Relaxed surfaces of CsDyZnSe3 (Cmcm)

Miller indices refer to the conventional cell with roughly a = 4.1 Å, b = 15.8 Å, c = 10.9 Å. A slab's termination, or an adsorbate's site, needn't be the most stable one. Unless it was free, the lattice is the bulk crystal's, which may come from another functional.

A (010) slab (4 Cs, 4 Dy, 12 Se and 4 Zn atoms), relaxed in r2SCAN+rVV10:
24
Lattice="4.1183 0 0 0 10.8751 0 0 0 32.4507" pbc="T T F"
Cs 0 8.156 8.533
Se 2.059 6.096 10.411
Se 2.059 10.217 10.411
Se 0 2.719 11.349
Zn 2.059 8.156 11.713
Dy 0 0.047 12.287
Dy 0 5.39 12.287
Zn 2.059 2.719 12.827
Se 0 8.156 13.16
Se 2.059 0.65 14.142
Se 2.059 4.787 14.142
Cs 2.059 8.156 16.104
Cs 0 2.719 16.346
Se 0 6.088 18.308
Se 0 10.225 18.308
Se 2.059 2.719 19.291
Zn 0 8.156 19.624
Dy 2.059 5.485 20.163
Dy 2.059 10.828 20.163
Zn 0 2.719 20.737
Se 2.059 8.156 21.102
Se 0 0.658 22.039
Se 0 4.779 22.039
Cs 2.059 2.719 23.917

A (010) slab (4 Cs, 4 Dy, 12 Se and 4 Zn atoms), relaxed in r2SCAN+rVV10:
24
Lattice="4.1183 0 0 0 10.8751 0 0 0 31.8957" pbc="T T F"
Cs 0 2.719 8.601
Se 0 5.988 10.095
Se 0 10.325 10.095
Zn 0 8.156 11.154
Se 2.059 2.719 11.251
Dy 2.059 5.469 12.005
Dy 2.059 10.844 12.005
Zn 0 2.719 12.769
Se 2.059 8.156 12.754
Se 0 0.611 13.921
Se 0 4.827 13.921
Cs 0 8.156 15.744
Cs 2.059 2.719 16.152
Se 2.059 6.048 17.975
Se 2.059 10.264 17.975
Se 0 2.719 19.141
Zn 2.059 8.156 19.126
Dy 0 0.032 19.891
Dy 0 5.406 19.891
Se 0 8.156 20.645
Zn 2.059 2.719 20.741
Se 2.059 0.55 21.8
Se 2.059 4.887 21.8
Cs 2.059 8.156 23.295

A (130) slab (8 Cs, 8 Dy, 24 Se and 8 Zn atoms), relaxed in r2SCAN+rVV10:
48
Lattice="10.0258 0 0 0 10.8751 0 0 0 28.5643" pbc="T T F"
Cs 0.707 8.156 8.61
Zn 6.763 8.156 8.692
Se 7.683 6.034 8.831
Se 7.683 10.278 8.831
Se 4.304 8.156 8.996
Dy 5.118 5.451 9.713
Dy 5.118 10.862 9.713
Se 5.622 2.719 9.831
Cs 9.317 2.719 9.768
Se 2.331 0.581 9.864
Se 2.331 4.857 9.864
Zn 3.246 2.719 10.554
Zn 4.184 8.156 11.516
Cs 8.242 8.156 12.007
Se 1.758 8.156 12.147
Se 5.199 6.099 12.361
Se 5.199 10.213 12.361
Dy 2.388 0.022 12.666
Dy 2.388 5.416 12.666
Se 9.691 0.638 13.103
Se 9.691 4.799 13.103
Se 3.082 2.719 13.165
Cs 6.704 2.719 13.25
Zn 0.646 2.719 13.861
Zn 1.643 8.156 14.703
Cs 5.611 8.156 15.314
Se 9.233 8.156 15.4
Se 2.624 6.076 15.462
Se 2.624 10.237 15.462
Dy 9.927 5.459 15.898
Dy 9.927 10.854 15.898
Se 7.116 0.662 16.204
Se 7.116 4.776 16.204
Se 0.531 2.719 16.418
Cs 4.073 2.719 16.557
Zn 8.131 2.719 17.048
Zn 9.069 8.156 18.01
Se 9.984 6.018 18.701
Se 6.693 8.156 18.733
Se 9.984 10.294 18.701
Cs 2.998 8.156 18.797
Dy 7.197 0.013 18.851
Dy 7.197 5.424 18.851
Se 8.011 2.719 19.568
Se 4.632 0.597 19.734
Se 4.632 4.841 19.734
Zn 5.552 2.719 19.872
Cs 1.582 2.719 19.954

A (011) slab (6 Cs, 6 Dy, 18 Se and 6 Zn atoms), relaxed in r2SCAN+rVV10:
36
Lattice="4.1183 0 0 0 19.1753 0 0 0 30.5429" pbc="T T F"
Zn 0 4.454 8.549
Se 2.059 5.66 8.824
Se 0 2.194 9.229
Se 2.059 11.142 10.25
Cs 0 8.067 10.719
Dy 2.059 3.397 10.779
Dy 0 13.06 10.94
Cs 0 17.788 10.983
Se 2.059 14.903 11.086
Se 0 4.615 12.378
Se 2.059 1.157 12.546
Zn 2.059 10.936 12.645
Zn 0 2.407 13.376
Se 0 12.182 13.557
Se 2.059 8.746 13.676
Se 0 17.605 14.74
Cs 2.059 14.632 15.163
Dy 2.059 0.336 15.271
Dy 0 9.924 15.271
Cs 2.059 5.216 15.38
Se 0 2.242 15.803
Se 2.059 11.102 16.867
Se 0 7.666 16.986
Zn 0 17.441 17.167
Zn 2.059 8.911 17.898
Se 2.059 18.691 17.997
Se 0 15.232 18.165
Se 2.059 4.944 19.457
Cs 0 2.059 19.56
Dy 0 6.788 19.603
Cs 0 11.781 19.824
Dy 2.059 16.45 19.764
Se 2.059 8.706 20.293
Se 0 17.653 21.314
Se 2.059 14.188 21.719
Zn 0 15.394 21.994

A (110) slab (6 Cs, 6 Dy, 18 Se and 6 Zn atoms), relaxed in r2SCAN+rVV10:
36
Lattice="8.1606 0 0 0 10.8751 0 0 0 28.0114" pbc="T T F"
Se 1.218 5.983 8.401
Se 1.218 10.329 8.401
Zn 0.436 8.156 8.573
Cs 3.004 2.719 8.694
Se 6.425 8.156 9.883
Se 7.864 2.719 10.118
Dy 7.406 5.474 10.224
Dy 7.406 10.839 10.224
Cs 3.089 8.156 10.913
Se 4.875 0.607 11.459
Se 4.875 4.83 11.459
Zn 6.035 2.719 11.785
Zn 7.256 8.156 12.246
Se 0.365 6.1 12.641
Se 0.365 10.213 12.641
Cs 2.121 2.719 12.828
Se 5.272 8.156 13.798
Dy 6.082 0 14.006
Dy 6.082 5.438 14.006
Se 6.892 2.719 14.213
Cs 1.883 8.156 15.183
Se 3.639 0.662 15.37
Se 3.639 4.775 15.37
Zn 4.909 2.719 15.765
Zn 6.13 8.156 16.226
Se 7.29 6.045 16.553
Se 7.29 10.268 16.553
Cs 0.915 2.719 17.098
Dy 4.759 0.036 17.787
Dy 4.759 5.401 17.787
Se 4.301 8.156 17.894
Se 5.74 2.719 18.129
Cs 1 8.156 19.317
Zn 3.569 2.719 19.438
Se 2.786 0.546 19.611
Se 2.786 4.892 19.611
